Relaxed structures: amorphous SiO2/HfO2 with an oxide layer of 75% Ca and 25% U

Each slab has the added oxide between SiO2 below and HfO2 above. Learned potentials melted, quenched and relaxed it. DFT then relaxed only its middle, for up to 12 steps.

A slab (Ca6Hf24O108Si24U2), relaxed in r2SCAN:
164
Lattice="10.5 0 0 0 10.5 0 0 0 29" pbc="T T F"
O 8.064 9.692 5.218
O 6.904 7.275 5.46
O 8.141 2.042 5.66
O 1.685 6.778 5.729
O 9.667 7.594 5.734
O 1.143 9.414 5.723
O 4.306 6.373 5.856
Si 8.178 8.204 5.923
O 1.596 1.596 6.037
O 2.412 4.269 6.097
Si 8.206 0.493 6.213
Si 0.683 7.931 6.257
O 10.346 3.455 6.412
Si 2.838 5.842 6.383
Si 5.647 7.048 6.512
Si 0.858 0.258 6.605
O 9.749 0.4 6.727
Si 1.409 3.101 6.67
Si 8.802 3.103 6.736
O 8.108 4.556 6.911
O 5.395 8.51 7.241
O 6.993 0.261 7.308
O 7.948 8.412 7.544
O 6.148 6.028 7.66
O 0.767 7.976 7.887
O 2.857 6.079 7.977
Si 6.639 9.309 7.976
O 8.52 2.298 8.133
O 1.36 10.481 8.128
Si 7.375 5.182 8.228
O 1.627 2.932 8.257
Si 0.899 9.18 8.978
O 8.473 5.946 9.088
O 6.852 3.969 9.162
O 6.201 1.442 9.344
O 3.635 1.589 9.271
Si 7.456 2.434 9.352
Si 2.665 2.85 9.508
O 3.719 4.141 9.505
Si 3.313 5.719 9.475
O 7.031 9.322 9.543
O 9.859 9.602 9.558
O 4.571 6.621 10.013
O 1.815 8.78 10.227
Si 4.86 1.177 10.251
Si 8.488 9.176 10.32
O 2.051 5.872 10.433
Si 8.772 6.142 10.661
O 7.865 2.609 10.909
O 1.893 2.771 10.901
O 8.794 7.7 10.89
O 10.104 5.409 11.103
O 4.673 10.373 11.057
O 4.959 2.435 11.419
O 7.557 5.46 11.526
Si 4.813 7.107 11.583
U 6.145 4.029 11.652
Si 1.063 5.79 11.712
O 8.093 9.933 11.724
O 6.135 7.977 11.841
Si 2.042 8.523 11.854
O 3.526 7.878 12.102
O 4.969 5.606 12.295
O 1.032 7.295 12.309
Si 1.622 2.949 12.538
O 1.446 4.601 12.708
Si 7.033 9.034 12.726
O 1.926 9.833 12.719
Ca 8.661 1.765 12.869
O 0.298 2.118 12.917
Ca 4.024 0.441 13.191
O 6.734 3.328 13.389
O 2.858 2.515 13.466
O 6.244 10.173 13.551
O 7.872 8.246 13.849
Ca 0.802 0.234 14.435
O 8.93 0.441 14.672
O 8.874 3.43 15.065
O 3.115 0.523 15.271
U 7.562 9.903 15.544
Hf 6.963 3.297 15.609
O 6.416 1.392 15.714
Ca 2.734 2.932 15.829
Ca 7.934 6.709 15.772
O 6.187 5.059 15.878
O 0.551 1.951 15.961
Si 10.188 3.324 16.01
O 0.642 4.606 16.001
O 6.272 8.539 16.029
O 9.111 8.678 16.215
O 1.639 9.072 16.28
Si 2.851 10.111 16.55
O 4.204 9.766 17.429
O 4.391 3.411 17.523
O 9.682 3.247 17.611
O 9.606 6.535 17.581
O 2.216 0.571 17.72
O 7.085 3.364 17.659
Hf 0.185 8.348 17.678
O 4.475 6.795 17.806
O 7.146 10.133 17.822
Ca 5.694 1.454 17.945
O 1.625 6.768 17.882
O 6.999 6.753 17.883
O 1.754 3.32 17.998
Hf 5.612 5.054 18.018
O 10.045 10.345 17.961
Hf 0.526 5.079 18.145
Hf 0.486 1.599 18.24
Hf 5.725 8.41 18.164
Hf 3.057 6.843 19.335
Hf 8.248 3.245 19.377
Hf 3.209 3.264 19.382
Hf 8.366 6.687 19.37
O 9.466 8.404 19.383
Hf 8.451 10.282 19.392
O 4.195 1.488 19.55
Hf 3.123 10.274 19.458
O 9.495 1.628 19.621
O 9.499 4.944 19.559
O 4.226 5.026 19.553
O 1.716 8.669 19.624
O 4.302 8.57 19.661
O 7.032 1.54 19.814
O 6.911 4.964 19.759
O 1.722 5.101 19.838
O 6.978 8.512 19.829
O 1.664 1.498 19.9
O 2.843 3.291 21.479
O 8.099 3.287 21.487
O 2.848 6.786 21.479
O 8.099 6.781 21.484
O 2.843 10.284 21.478
O 8.093 10.29 21.486
O 0.319 3.291 21.683
O 5.569 3.287 21.672
O 0.32 6.79 21.676
O 5.571 6.787 21.68
O 0.313 10.287 21.671
O 5.567 10.29 21.681
Hf 1.429 1.537 21.959
Hf 6.684 1.539 21.97
Hf 1.434 5.041 21.964
Hf 6.686 5.036 21.967
Hf 1.433 8.54 21.961
Hf 6.681 8.538 21.967
Hf 4.096 3.286 23.063
Hf 9.347 3.288 23.074
Hf 4.095 6.786 23.067
Hf 9.349 6.787 23.069
Hf 4.093 10.287 23.066
Hf 9.347 10.286 23.067
O 2.796 1.537 23.431
O 8.049 1.541 23.446
O 2.798 5.042 23.442
O 8.05 5.037 23.445
O 2.8 8.539 23.436
O 8.052 8.537 23.437
O 5.238 1.541 23.491
O 10.491 1.533 23.487
O 5.24 5.033 23.486
O 10.493 5.042 23.492
O 5.241 8.536 23.491
O 10.494 8.54 23.489

A slab (Ca6Hf24O108Si24U2), relaxed in r2SCAN:
164
Lattice="10.5 0 0 0 10.5 0 0 0 29" pbc="T T F"
O 3.106 8.949 5.06
O 0.48 10.253 5.089
O 5.95 8.423 5.211
O 4.925 0.256 5.541
O 8.492 9.428 5.648
Si 4.584 9.181 5.738
O 8.967 1.576 5.79
Si 1.683 9.349 5.783
O 7.892 6.78 5.886
Si 9.61 0.079 5.968
Si 7.364 8.308 6.056
O 0.907 7.991 6.177
O 6.48 2.259 6.304
O 8.209 4.13 6.48
O 10.202 5.732 6.599
Si 5.309 1.259 6.745
Si 8.014 2.541 6.712
Si 8.597 5.654 6.83
O 3.987 2.076 7.113
O 2.145 10.183 7.095
Si 0.682 6.831 7.255
O 4.511 8.769 7.332
O 10.131 0.107 7.525
O 2.105 6.207 7.627
O 7.072 8.589 7.639
O 5.833 0.377 8.008
Si 1.116 0.447 8.088
O 1.533 2.036 8.073
O 8.243 2.182 8.284
Si 3.064 2.583 8.311
Si 5.747 9.278 8.277
O 3.358 4.165 8.379
O 8.265 6.064 8.38
O 0.012 7.313 8.66
Si 2.675 5.5 8.946
O 9.986 4.308 9.136
Si 9.636 5.97 9.272
Si 8.955 3.052 9.547
O 1.252 10.241 9.505
O 3.729 6.639 9.572
O 3.555 1.918 9.706
O 5.722 9.134 9.85
O 7.751 3.874 10.331
O 1.725 5.671 10.307
Ca 6.247 0.883 10.364
O 9.571 1.913 10.526
O 9.136 6.207 10.773
Si 2.782 6.893 10.897
O 8.121 10.235 10.869
Si 1.505 9.881 11.051
Ca 7.324 8.18 11.212
O 1.929 8.275 11.172
Si 3.475 1.709 11.369
Si 8.201 4.989 11.473
O 2.699 0.281 11.61
Si 9.239 0.628 11.56
O 0.121 10.271 11.827
O 4.957 1.633 11.867
O 2.545 2.918 11.965
O 7.112 5.874 12.203
O 3.645 6.498 12.18
O 9.188 4.106 12.378
O 8.566 1.189 12.949
O 8.995 7.777 13.209
O 6.509 8.336 13.438
Si 2.346 3.472 13.483
O 1 4.462 13.527
Si 9.911 4.275 13.813
Si 3.889 6.106 13.764
O 3.564 4.493 13.872
U 7.544 6.975 14.221
Ca 0.638 7.1 14.155
Si 8.138 1.924 14.335
O 5.424 6.091 14.321
O 6.847 2.877 14.366
O 2.227 2.303 14.535
O 9.354 5.595 14.515
O 9.492 2.918 14.608
O 2.886 7.047 14.577
O 8.276 1.126 15.736
U 5.642 4.049 15.844
O 4.386 2.628 16.025
O 8.287 7.932 16.001
O 7.173 5.196 16.138
O 0.463 7.352 16.285
O 0.75 3.602 16.471
O 0.814 0.975 16.648
Hf 2.317 2.413 16.579
O 4.313 5.326 16.622
Hf 9.751 2.265 16.706
Ca 3.449 7.63 16.708
Si 9.581 7.72 16.977
O 9.707 9.034 17.941
O 9.044 3.684 18.014
O 5.965 3.789 18.113
O 9.196 6.565 18.13
O 5.388 8.874 18.064
Ca 7.528 10.247 18.052
O 2.715 3.727 18.172
Ca 0.733 5.118 18.238
O 2.462 9.159 18.235
O 2.594 1.198 18.35
O 5.723 1.062 18.384
O 9.489 1.148 18.415
O 2.646 6.45 18.397
Hf 7.608 5.103 18.642
O 5.94 6.288 18.552
Hf 0.768 10.418 18.605
Hf 4.208 5.091 18.775
Hf 4.171 10.308 18.845
O 7.652 8.798 19.797
Hf 5.954 2.379 19.887
Hf 9.309 2.521 19.942
Hf 2.421 2.568 19.946
O 0.618 3.516 19.871
Hf 2.342 7.728 19.948
Hf 5.876 7.808 19.875
Hf 9.403 7.766 19.964
O 0.621 8.945 20.043
O 7.612 3.708 20.103
O 4.247 3.634 20.179
O 0.815 1.044 20.308
O 7.833 6.301 20.342
O 0.643 6.444 20.317
O 4.134 8.915 20.295
O 4.165 1.121 20.424
O 7.661 1.194 20.372
O 4.153 6.376 20.404
O 2.43 2.272 22.024
O 5.931 2.272 22.027
O 9.431 2.273 22.027
O 2.432 7.524 22.033
O 5.931 7.52 22.03
O 9.435 7.524 22.03
O 2.435 4.997 22.222
O 5.934 4.993 22.224
O 9.434 4.997 22.227
O 2.434 10.245 22.225
O 5.935 10.243 22.222
O 9.433 10.245 22.224
Hf 0.683 0.86 22.508
Hf 4.185 0.858 22.507
Hf 7.685 0.859 22.511
Hf 0.684 6.112 22.515
Hf 4.185 6.11 22.513
Hf 7.684 6.109 22.512
Hf 2.434 3.522 23.61
Hf 5.933 3.521 23.613
Hf 9.434 3.521 23.613
Hf 2.433 8.774 23.618
Hf 5.933 8.772 23.614
Hf 9.433 8.773 23.615
O 0.683 2.226 23.98
O 4.183 2.226 23.978
O 7.684 2.225 23.985
O 0.686 4.667 24.037
O 4.184 4.668 24.038
O 7.682 4.667 24.039
O 0.683 7.478 23.989
O 4.185 7.476 23.986
O 7.684 7.477 23.983
O 0.683 9.92 24.037
O 4.185 9.919 24.038
O 7.682 9.918 24.038

A slab (Ca6Hf24O108Si24U2), relaxed in r2SCAN:
164
Lattice="10.5 0 0 0 10.5 0 0 0 29" pbc="T T F"
O 5.563 3.87 5.263
O 8.309 4.967 5.278
O 2.836 3.386 5.498
O 0.028 6.51 5.537
O 0.514 9.245 5.653
O 0.252 3.848 5.761
O 1.137 1.319 5.955
Si 7.028 4.199 5.965
Si 9.777 5.136 5.999
Si 4.324 3.213 6.14
O 6.629 0.207 6.158
O 9.182 0.542 6.177
O 7.637 2.713 6.173
Si 1.472 2.885 6.234
O 4.456 1.588 6.268
O 4.326 9.26 6.317
Si 0.607 7.782 6.367
Si 0.201 0.11 6.488
Si 5.103 0.162 6.71
Si 7.81 1.194 6.673
O 2.194 7.564 6.685
O 6.644 5.121 7.26
Si 3.623 8.075 7.256
O 4.559 6.758 7.469
O 4.365 4.037 7.562
O 9.522 5.233 7.587
O 10.154 7.907 7.69
O 1.792 2.909 7.826
Si 5.218 5.362 8.028
O 0.399 10.289 8.11
O 5.194 0.178 8.317
O 7.838 1.337 8.275
O 3.38 8.829 8.681
Si 10.381 8.952 8.923
Si 9.882 4.928 9.113
O 1.008 4.751 9.233
Si 1.463 3.235 9.326
O 9.193 3.462 9.271
Si 4.248 9.974 9.47
Si 8.249 2.161 9.628
O 5.07 5.381 9.618
O 0.958 8.164 9.83
O 9.184 9.334 9.904
O 3.182 0.442 10.242
O 9.751 6.096 10.239
O 6.921 2.64 10.444
O 9.184 1.282 10.63
O 1.411 2.414 10.594
O 5.215 9.322 10.59
Si 0.515 7.044 10.9
Si 9.619 10.31 11.144
Si 4.919 5.519 11.233
O 1.893 6.344 11.335
O 0.745 10.376 11.474
Si 2.414 0.174 11.697
O 6.339 4.923 11.733
O 4.633 7.024 11.653
Si 7.17 3.511 11.831
O 3.696 4.62 11.935
O 8.737 3.686 11.966
Si 4.659 8.625 11.978
O 10.258 7.577 12.203
O 3.144 9.259 12.167
O 8.872 9.879 12.483
Si 2.264 5.319 12.558
Ca 0.123 2.357 12.69
O 0.952 4.423 12.767
O 2.518 1.287 12.86
Ca 9.3 5.545 12.929
O 6.586 2.853 13.22
O 5.634 8.819 13.221
Ca 4.18 2.839 13.757
O 2.643 5.883 14.023
U 10.123 8.957 13.998
O 0.167 0.42 14.215
O 5.025 0.888 14.232
O 7.785 4.867 14.428
O 1.398 8.354 14.407
O 8.922 2.425 14.578
Si 7.543 3.285 14.565
O 9.75 6.92 14.751
O 7.809 10.391 15.002
U 5.805 9.918 15.108
Ca 2.305 0.559 15.326
Hf 1.127 6.3 15.344
O 3.962 9.472 15.661
Hf 9.388 0.935 15.946
O 3.446 2.669 15.871
O 6.688 2.965 15.896
O 0.449 4.574 15.875
O 10.085 9.294 16.04
Ca 7.766 6.351 16.076
O 6.547 8.331 16.223
O 0.65 1.764 16.507
O 1.272 7.034 17.153
Si 3.485 3.012 17.428
O 6.114 5.404 17.429
O 8.82 2.325 17.47
Hf 0.125 3.48 17.503
O 5.705 0.009 17.614
O 8.851 4.823 17.611
Hf 7.057 3.615 17.779
O 2.271 4.085 17.824
Ca 3.855 8.868 17.831
O 1.754 9.785 17.768
O 8.871 10.289 17.778
Hf 0.105 8.632 18.018
O 5.018 3.073 18.122
O 8.67 7.585 18.067
Hf 7.156 9.016 18.108
O 3.197 1.672 18.346
O 3.544 6.88 18.56
O 5.948 7.823 19.025
Hf 2.008 5.819 19.137
Hf 5.25 1.135 19.198
O 0.256 1.988 19.188
Hf 5.296 5.967 19.175
Hf 1.754 0.618 19.273
Hf 8.864 1.107 19.294
O 7.074 2.168 19.3
Hf 9.095 5.968 19.277
O 0.332 7.176 19.445
O 0.162 4.654 19.508
O 7.221 4.968 19.724
O 0.052 9.937 19.725
O 3.715 10.212 19.754
O 7.214 10.171 19.777
O 3.68 4.792 19.851
O 1.913 0.742 21.371
O 5.418 0.74 21.37
O 8.916 0.744 21.371
O 1.922 5.992 21.384
O 5.421 5.992 21.384
O 8.924 5.997 21.39
O 1.917 3.466 21.575
O 5.42 3.465 21.573
O 8.919 3.469 21.579
O 1.922 8.713 21.568
O 5.42 8.711 21.569
O 8.921 8.715 21.576
Hf 0.17 4.583 21.872
Hf 3.669 4.581 21.864
Hf 7.169 4.583 21.869
Hf 0.171 9.831 21.852
Hf 3.671 9.829 21.85
Hf 7.169 9.828 21.854
Hf 1.916 1.991 22.959
Hf 5.418 1.991 22.957
Hf 8.917 1.991 22.96
Hf 1.923 7.246 22.966
Hf 5.42 7.244 22.967
Hf 8.923 7.248 22.973
O 0.165 0.696 23.328
O 3.668 0.698 23.322
O 7.166 0.696 23.327
O 3.673 5.949 23.339
O 7.171 5.949 23.344
O 0.178 5.95 23.347
O 0.167 3.137 23.393
O 3.667 3.138 23.388
O 7.166 3.138 23.392
O 0.174 8.394 23.386
O 3.671 8.394 23.387
O 7.169 8.392 23.388

A slab (Ca6Hf24O108Si24U2), relaxed in r2SCAN:
164
Lattice="10.5 0 0 0 10.5 0 0 0 29" pbc="T T F"
O 8.124 0.929 5.198
O 7.974 6.078 5.342
O 9.106 3.44 5.399
O 7.489 8.835 5.415
O 5.513 0.102 5.511
O 0.269 1.223 5.47
Si 9.298 1.867 5.836
Si 7.098 10.354 5.86
O 2.879 0.58 6.01
O 4.642 2.486 6.103
Si 8.251 4.642 6.12
O 5.643 7.14 6.135
Si 7.268 7.373 6.096
O 6.774 4.021 6.32
O 1.047 9.253 6.275
Si 1.318 0.357 6.391
Si 4.408 0.924 6.394
O 4.247 4.987 6.357
O 2.831 7.26 6.454
Si 5.257 3.793 6.789
Si 4.265 6.544 6.777
Si 1.547 7.996 7.181
O 7.22 0.104 7.472
O 9.171 1.807 7.456
O 9.016 5.047 7.51
O 0.276 7.023 7.463
O 8.074 7.434 7.529
O 1.049 0.831 7.927
O 4.71 0.629 7.984
Si 9.333 6.546 8.084
O 5.75 8.758 8.288
O 5.366 3.629 8.402
O 4.401 6.579 8.399
Si 6.03 10.327 8.525
Si 10.263 1.562 8.609
O 2.059 8.61 8.588
O 2.837 3.448 8.962
O 0.282 2.983 9.167
Si 5.041 7.69 9.343
Si 4.329 3.685 9.674
O 9.454 6.576 9.682
O 9.624 0.816 9.91
Si 1.535 3.68 9.879
O 6.586 0.108 10.019
O 1.183 5.248 10.017
Si 2.292 8.602 10.157
O 6.217 7.197 10.335
O 3.859 8.193 10.368
O 4.5 4.955 10.62
Si 0.233 6.338 10.696
O 2.064 10.075 10.739
O 4.394 2.407 10.751
O 1.193 7.65 10.896
O 1.907 3.14 11.364
O 8.222 8.635 11.358
Si 7.26 10.043 11.376
Si 9.505 1.381 11.463
O 9.316 2.917 11.643
Si 6.83 7.761 11.722
Si 3.336 2.612 11.996
Ca 8.2 4.68 11.951
O 8.138 0.651 12.12
O 10.021 6.011 12.085
Si 1.751 0.116 12.223
O 6.093 9.191 12.179
O 0.249 0.709 12.286
O 2.908 1.157 12.614
Ca 4.535 5.711 12.664
O 6.912 6.558 12.74
O 3.88 3.593 13.148
O 1.725 9.365 13.264
Ca 9.744 7.742 13.363
O 7.627 4.097 14.063
O 3.669 7.797 14.324
O 1.071 7.185 14.502
Si 2.137 8.381 14.511
O 5.037 5.752 15.112
O 3.209 1.307 15.243
O 8.763 6.508 15.151
O 10.241 1.143 15.311
Ca 4.137 3.457 15.365
Ca 8.205 2.117 15.469
U 7.436 5.219 15.666
Si 4.469 7.189 15.677
O 1.991 9.31 15.831
U 1.523 1.162 16.019
Ca 0.622 5.487 15.959
O 2.091 3.523 16.216
O 6.309 3.586 16.156
O 9.221 4.003 16.211
O 5.765 8.029 16.161
O 3.356 7.202 16.865
O 2.512 0.615 17.694
O 4.276 2.31 17.85
O 0.547 7.486 17.786
O 0.396 10.036 17.839
O 7.785 10.043 17.832
O 0.592 2.269 17.875
O 7.74 2.285 17.882
O 7.559 4.896 17.922
O 7.865 7.479 17.876
Hf 2.331 8.834 17.875
O 4.206 4.754 17.992
Hf 6.171 8.77 18.032
O 0.678 4.789 18.106
O 4.294 9.55 18.071
Hf 5.929 3.419 18.326
Hf 2.473 3.489 18.264
Hf 9.435 3.48 18.303
Hf 9.437 8.692 18.355
Hf 4.095 0.758 19.317
O 5.799 7.227 19.311
Hf 0.746 0.85 19.431
O 2.528 7.318 19.404
Hf 7.697 0.859 19.457
Hf 4.13 6.086 19.485
Hf 0.743 6.237 19.479
Hf 7.681 6.176 19.491
O 5.922 1.932 19.678
O 9.46 1.989 19.724
O 2.447 2.067 19.745
O 9.467 7.277 19.828
O 5.963 4.74 19.937
O 2.437 4.799 19.928
O 9.307 4.753 19.888
O 2.341 9.938 19.869
O 6.062 9.943 19.853
O 9.405 9.963 19.939
O 0.674 0.618 21.569
O 4.174 0.625 21.566
O 7.674 0.626 21.568
O 0.678 5.868 21.573
O 4.175 5.877 21.57
O 7.674 5.878 21.573
O 0.677 3.342 21.763
O 4.176 3.351 21.766
O 7.678 3.352 21.761
O 0.675 8.592 21.754
O 4.176 8.599 21.768
O 7.674 8.599 21.766
Hf 2.424 9.713 22.047
Hf 9.426 9.715 22.048
Hf 2.425 4.464 22.055
Hf 5.927 4.468 22.051
Hf 9.429 4.466 22.055
Hf 5.925 9.716 22.053
Hf 0.675 1.875 23.154
Hf 4.174 1.878 23.151
Hf 7.675 1.882 23.15
Hf 0.675 7.13 23.152
Hf 4.175 7.128 23.157
Hf 7.675 7.131 23.157
O 2.424 0.583 23.519
O 5.922 0.588 23.522
O 9.424 0.585 23.521
O 2.428 5.835 23.527
O 5.923 5.837 23.525
O 9.425 5.837 23.526
O 2.423 3.025 23.584
O 5.928 3.028 23.576
O 9.425 3.027 23.581
O 2.42 8.277 23.578
O 5.926 8.279 23.585
O 9.429 8.279 23.577

A slab (Ca6Hf24O108Si24U2), relaxed in r2SCAN:
164
Lattice="10.5 0 0 0 10.5 0 0 0 29" pbc="T T F"
O 4.651 5.591 5.231
O 7.371 4.934 5.259
O 6.246 7.569 5.446
O 1.428 1.684 5.506
O 9.384 2.866 5.501
O 2.756 3.813 5.467
Si 6.162 5.963 5.748
O 9.777 0.232 5.771
O 4.251 1.66 5.933
Si 3.29 5.213 6.05
Si 10.389 1.69 6.075
O 6.855 2.518 6.111
Si 8.045 3.649 6.088
O 2.093 6.323 6.062
O 6.211 10.37 6.072
Si 2.782 2.344 6.155
O 8.3 8.687 6.219
O 0.492 8.458 6.409
Si 6.706 8.83 6.392
Si 5.757 1.38 6.546
Si 9.676 9.382 6.654
Si 1.117 7.121 7.101
O 6.214 5.723 7.354
O 8.59 4.231 7.527
O 3.717 4.89 7.58
O 10.267 6.33 7.587
O 10.495 1.789 7.706
O 2.528 2.356 7.774
O 6.161 8.542 7.889
O 5.701 1.542 8.159
O 9.468 9.701 8.225
O 0.676 4.146 8.391
Si 9.78 4.975 8.353
Si 5.046 5.304 8.386
O 2.06 7.514 8.372
Si 1.121 2.605 8.548
O 4.479 6.638 9.188
O 5.245 3.984 9.341
Si 5.99 2.517 9.443
Si 6.535 8.189 9.533
Si 8.794 10.012 9.633
Si 2.926 7.098 9.657
O 7.482 3.05 9.775
O 7.524 0.492 9.919
O 9.282 5.056 9.878
O 8.105 8.573 9.889
O 1.224 2.104 10.088
O 5.579 9.309 10.23
O 6.607 6.775 10.425
O 9.971 0.236 10.456
O 2.336 5.891 10.491
O 2.946 8.476 10.514
O 5.385 1.572 10.682
Si 8.456 3.913 10.727
Si 6.254 0.123 10.91
Si 0.021 1.583 11.127
O 9.519 2.834 11.331
Ca 3.074 1.729 11.774
O 7.744 4.808 11.836
Si 7.151 6.36 11.982
Ca 4.071 5.557 12.141
Si 2.715 8.713 12.126
Ca 0.994 5.962 12.252
O 1.134 9.098 12.409
O 6.57 10.291 12.427
O 0.856 1.186 12.455
O 2.445 3.908 12.47
O 8.282 7.375 12.549
O 3.613 10.033 12.481
O 2.939 7.313 12.851
O 5.95 6.252 13.005
O 9.324 10.231 13.051
Si 0.404 10.269 13.304
Hf 7.932 8.972 13.731
O 3.518 2.059 13.913
Si 2.916 3.568 14.013
Hf 4.941 10.274 14.099
O 3.778 4.909 14.425
O 0.734 6.153 14.458
O 6.093 8.714 14.55
O 6.118 1.162 14.713
O 0.876 10.34 14.824
O 1.723 3.599 15.131
Ca 5.367 6.506 15.366
O 8.951 8.777 15.372
O 3.705 10.055 15.568
U 1.919 5.772 15.838
Ca 2.3 1.412 15.931
O 3.301 7.37 15.937
O 7.018 3.66 16.315
Hf 6.127 1.936 16.494
O 4.162 2.552 16.768
O 0.838 7.77 16.795
U 10.42 9.409 16.831
O 9.995 0.653 17.052
O 3.06 5.119 17.182
O 7.419 0.651 17.321
Hf 3.625 8.945 17.281
O 5.472 7.978 17.506
O 0.685 5.184 17.708
O 1.993 10.259 17.704
O 5.489 5.349 17.896
O 8.46 6.113 17.883
O 4.986 10.492 17.865
Hf 7.425 4.469 18.106
Hf 6.826 9.403 18.159
Hf 4.149 3.782 18.342
O 8.782 8.87 18.283
O 1.09 2.628 18.525
O 9.117 3.388 18.512
Si 0.14 3.937 18.624
O 5.996 2.773 18.706
O 3.257 7.592 18.91
Ca 8.826 1.174 19.202
Hf 5.202 6.678 19.382
Hf 1.824 0.933 19.466
Hf 1.657 6.407 19.453
Hf 8.661 7.117 19.543
Hf 5.086 1.087 19.58
O 3.49 2.361 19.576
O 0.144 7.54 19.636
O 6.786 7.937 19.704
O 6.865 0.046 19.89
O 0.14 0.075 19.935
O 3.572 5.202 19.884
O 0.251 4.81 20.008
O 7.011 5.329 19.967
O 3.5 10.338 20.011
O 1.773 1.115 21.603
O 5.268 1.113 21.597
O 8.777 1.116 21.595
O 1.774 6.363 21.599
O 5.271 6.364 21.599
O 8.774 6.367 21.597
O 1.772 3.841 21.793
O 5.269 3.842 21.788
O 8.771 3.844 21.79
O 1.774 9.09 21.791
O 5.27 9.092 21.795
O 8.773 9.096 21.791
Hf 0.021 4.961 22.082
Hf 3.52 4.962 22.084
Hf 7.02 4.961 22.082
Hf 0.025 10.212 22.084
Hf 3.521 10.21 22.088
Hf 7.021 10.209 22.082
Hf 1.771 2.377 23.184
Hf 5.269 2.376 23.178
Hf 8.771 2.375 23.177
Hf 1.772 7.626 23.182
Hf 5.271 7.625 23.183
Hf 8.773 7.628 23.179
O 7.022 1.086 23.548
O 0.021 1.087 23.554
O 3.522 1.087 23.557
O 0.019 3.527 23.608
O 3.521 3.528 23.61
O 7.018 3.526 23.604
O 0.022 6.338 23.551
O 3.521 6.336 23.554
O 7.023 6.337 23.551
O 0.022 8.779 23.608
O 3.52 8.777 23.615
O 7.022 8.777 23.608

A slab (Ca6Hf24O108Si24U2), relaxed in r2SCAN:
164
Lattice="10.5 0 0 0 10.5 0 0 0 29" pbc="T T F"
O 0.847 8.879 5.107
O 0.932 1.259 5.322
O 0.265 6.257 5.434
O 2.784 7.264 5.449
Si 1.23 7.497 5.877
O 1.045 3.868 6.027
Si 0.783 10.255 5.958
O 8.918 4.305 6.096
O 5.348 8.243 6.059
O 4.71 5.647 6.187
Si 10.377 4.962 6.34
Si 4.135 7.156 6.306
Si 1.398 2.364 6.451
O 9.794 10.191 6.554
O 8.168 1.87 6.677
O 4.761 0.127 6.843
O 2.973 2.084 6.753
O 6.418 3.913 6.874
O 2.071 10.156 6.976
Si 7.937 3.423 7.051
Si 5.804 9.42 7.127
O 7.31 9.97 7.059
Si 8.584 0.428 7.301
Si 3.33 0.616 7.382
Si 5.347 4.935 7.502
O 1.03 7.616 7.506
O 0.608 2.029 7.832
O 10.328 5.417 7.903
O 3.703 7.353 7.865
O 4.253 4.157 8.411
O 5.888 6.121 8.524
O 8.192 3.64 8.624
O 5.713 8.797 8.631
Si 0.256 6.779 8.671
O 9.165 0.664 8.823
Si 4.938 7.411 8.921
O 3.46 0.611 8.99
O 9.492 7.739 9.132
Si 10.454 1.608 9.268
O 5.883 3.049 9.944
Si 4.376 3.614 9.936
Si 7.509 3.098 10.046
O 1.051 6.431 10.009
O 1.123 0.793 10.098
Si 2.7 1.029 10.316
O 10.092 2.785 10.265
O 4.439 7.334 10.449
O 7.88 9.424 10.428
O 3.209 2.588 10.513
Si 9.134 8.409 10.583
O 7.76 1.629 10.684
O 5.579 0.085 10.891
Ca 10.266 4.824 10.894
O 4.18 4.774 11.023
O 7.85 4.304 11.115
Si 7.162 0.18 11.156
O 8.645 7.093 11.483
O 10.29 9.088 11.462
O 3.137 0.173 11.624
Si 4.521 6.228 11.658
Ca 1.665 7.842 11.898
O 6.072 6.102 12.169
Si 4.679 10.455 12.251
Si 7.07 4.862 12.464
O 7.438 0.115 12.749
O 3.422 6.562 12.748
O 0.238 6.138 12.818
Ca 9.734 0.478 12.875
Si 9.268 6.734 12.943
O 4.893 9.084 13.027
O 4.952 1.256 13.183
O 6.316 3.682 13.217
O 8.326 5.408 13.382
Ca 3.192 2.436 13.572
O 1.172 1.195 13.758
O 8.609 2.406 13.834
O 2.04 9.16 13.971
O 9.007 7.815 14.084
Ca 6.815 8.87 14.27
U 6.922 2.052 14.515
Ca 3.782 7.836 14.524
Si 1.704 0.033 14.734
O 8.848 10.279 14.933
O 3.028 0.956 15.336
O 5.327 2.602 15.407
O 5.664 7.063 15.36
U 9.456 4.933 15.66
Hf 9.569 8.775 15.835
O 5.303 10.13 15.844
O 0.421 3.671 15.859
O 0.248 6.602 16.009
O 7.732 3.717 16.077
O 8.175 6.207 16.118
O 0.865 10.01 16.056
Si 4.137 0.543 16.446
O 7.214 1.318 16.647
O 7.658 8.639 16.727
Hf 6.332 6.752 17.138
O 4.883 1.522 17.598
Hf 6.404 3.023 17.598
O 5.273 4.826 17.601
Hf 6.594 10.037 17.648
O 3.208 10.358 17.599
O 9.959 4.875 17.792
O 10.246 8.532 17.798
O 0.257 1.443 17.892
O 5.361 8.329 17.941
Hf 0.941 3.35 18.028
Hf 0.714 6.731 18.061
O 2.144 5.183 18.217
Hf 1.134 9.962 18.247
O 2.215 8.023 18.358
O 2.675 2.822 18.833
O 7.457 6.109 18.771
O 7.916 3.126 18.908
O 7.758 0.221 19.014
Hf 3.938 4.739 19.177
Hf 3.78 1.21 19.402
Hf 9.249 1.374 19.374
Hf 3.892 8.53 19.353
Hf 8.791 4.971 19.47
O 5.114 3.088 19.706
O 4.519 6.584 19.736
O 5.168 10.183 19.715
O 10.399 3.239 19.779
O 10.338 6.392 19.8
O 2.512 10.192 19.845
O 10.416 10.311 19.829
O 3.913 1.39 21.457
O 9.16 1.388 21.453
O 3.908 4.882 21.459
O 9.157 4.882 21.461
O 3.912 8.381 21.46
O 9.16 8.379 21.459
O 6.437 1.383 21.649
O 1.186 1.385 21.654
O 1.183 4.884 21.662
O 6.435 4.882 21.656
O 1.186 8.381 21.657
O 6.436 8.382 21.654
Hf 0.071 3.133 21.946
Hf 5.32 3.132 21.942
Hf 0.071 6.633 21.949
Hf 5.321 6.631 21.943
Hf 0.074 10.133 21.94
Hf 5.324 10.133 21.943
Hf 2.658 1.384 23.041
Hf 7.908 1.384 23.038
Hf 2.657 4.882 23.046
Hf 7.906 4.881 23.044
Hf 2.657 8.381 23.044
Hf 7.906 8.381 23.042
O 3.949 3.132 23.415
O 9.2 3.132 23.418
O 3.948 6.632 23.414
O 9.198 6.633 23.419
O 3.951 10.135 23.413
O 9.2 10.135 23.407
O 1.508 3.131 23.473
O 6.758 3.131 23.467
O 1.508 6.635 23.477
O 6.758 6.633 23.47
O 1.511 10.134 23.467
O 6.761 10.135 23.467
